Relaxed surfaces of Pd19Te30Ga2Br6 (P-1)

Miller indices refer to the conventional cell with roughly a = 7.1 Å, b = 7.1 Å, c = 33.9 Å, alpha = 90.0°, beta = 90.0°, gamma = 120.0°. A slab's termination, or an adsorbate's site, needn't be the most stable one. Unless it was free, the lattice is the bulk crystal's, which may come from another functional.

A (001) slab (6 Br, 2 Ga, 19 Pd and 30 Te atoms), relaxed in r2SCAN+rVV10:
57
Lattice="7.0395 0 0 -3.52 6.1071 0 0 0 45.3047" pbc="T T F"
Br 2.395 0.008 7.108
Br 5.799 1.976 7.111
Br 2.28 4.162 7.092
Ga 4.662 0.012 7.54
Te 4.688 0.006 10.248
Te 1.19 2.053 10.16
Te 4.695 4.055 10.159
Pd 0.038 0.003 11.481
Pd 3.512 2.061 11.533
Pd -0.01 4.049 11.51
Te -1.178 2.097 12.913
Te 2.333 4.024 12.905
Te -1.153 6.104 12.875
Pd 0.03 0.002 14.315
Te 1.191 2.092 15.713
Te -2.305 4.038 15.711
Te 1.13 6.101 15.694
Pd 3.526 2.041 17.047
Pd 0.013 0.01 17.139
Pd 0.006 4.078 17.11
Te -1.116 2.051 18.503
Te 2.328 4.118 18.493
Te -1.185 6.072 18.496
Pd 3.52 2.055 19.879
Te 1.123 2.043 21.252
Te -2.324 4.135 21.251
Te 1.211 6.086 21.255
Pd 0.008 4.088 22.602
Pd 0.007 0.015 22.652
Pd 3.527 2.049 22.702
Te 2.323 0.052 24.05
Te 5.859 2.002 24.053
Te 2.411 4.094 24.053
Pd 0.014 4.083 25.426
Te 4.719 0.065 26.809
Te 1.206 2.02 26.812
Te 4.651 4.087 26.802
Pd 0.002 0.021 28.166
Pd 3.529 2.06 28.195
Pd 0.009 4.096 28.258
Te 2.405 0.037 29.611
Te -1.2 2.1 29.593
Te 2.343 4.045 29.592
Pd -0.015 0.028 30.99
Te 4.687 0.034 32.429
Te 1.201 2.114 32.4
Te -2.327 4.04 32.391
Pd 7.017 0.028 33.824
Pd 3.545 2.088 33.795
Pd 0.023 4.077 33.772
Te 2.367 0.024 35.057
Te -1.161 2.083 35.146
Te 2.344 4.085 35.145
Ga 2.392 0.019 37.764
Br 4.659 0.023 38.197
Br 1.254 1.976 38.213
Br -2.264 4.161 38.194
